Monoclinic Cu2Ga4As2SeS3 from first principles

Cu2Ga4As2SeS3 was built from CuGa2AsSe2 (I-4m2; itself a constructed crystal) by replacing 75% of the Se by S in an ordered pattern.

Method
r2SCAN: meta-GGA DFT (our DFT code), gave the structure
G0W0@r2SCAN: many-body GW (VASP), at the r2SCAN geometry
PBEsol: plane-wave DFT (our DFT code), relaxed for itself

Computing times, on virtual CPUs of a shared AMD EPYC server
Method | k-points | One run
r2SCAN (our DFT code) | 5×5×5 | 3 min on 1 CPU
PBEsol (our DFT code) | 5×5×5 | 1.8 min on 1 CPU
r2SCAN+D3(BJ) (our DFT code) | 5×5×5 | 2.3 min on 1 CPU
MVS (VASP) | 5×5×5 | not given
HSE06 (VASP) | 3×3×3 | not given
G0W0@r2SCAN (VASP) | 2×2×2 | not given
evGW0@r2SCAN (VASP) | 2×2×2 | not given
One run is the wall time to compute the 12-atom cell from scratch, at fixed geometry with those k-points, plus any analysis of its bands, orbitals and charges, which differs between methods.

The G0W0@r2SCAN gap is rough, as its basis and k-mesh aren't fully converged. The formation energy's elemental references include the S8 molecule.

Structure
The crystal is monoclinic (C2). Its primitive cell in fractional coordinates:
a, b, c = 5.474, 5.475, 8.65 Å; α, β, γ = 89.94°, 108.45°, 90.19°
Cu 0.0094 0.0157 0.9911
Cu 0.4817 0.4843 0.9911
Ga 0.659 0.0057 0.3273
Ga 0.1684 0.4943 0.3273
Ga 0.84 0.5029 0.679
Ga 0.339 0.9971 0.679
As 0.0024 0.25 0.5048
As 0.5015 0.75 0.5029
S 0.6703 0.25 0.8406
S 0.1716 0.75 0.8433
S 0.3304 0.25 0.1608
Se 0.8263 0.75 0.1526

Stability
At 0 K, r2SCAN finds no imaginary vibration at the zone centre.

Properties
Property | r2SCAN | G0W0@r2SCAN | PBEsol
Band gap (eV) | 0.35 | 0.64 | 0.00
Formation energy (eV/atom) | −0.582 | n/a | −0.462
Volume per atom (Å³) | 20.49 | n/a | 20.24
Bulk modulus (GPa) | n/a | n/a | 77

In r2SCAN the gap is direct in this ordered cell; the valence edge is mainly Cu d, S p and Se p. The self-consistent evGW0@r2SCAN in the program VASP gives a band gap of 0.75 eV. The hybrid HSE06 in the program VASP disagrees on the band gap, giving 1.09 eV. MVS in the program VASP disagrees on the band gap, giving 0.90 eV.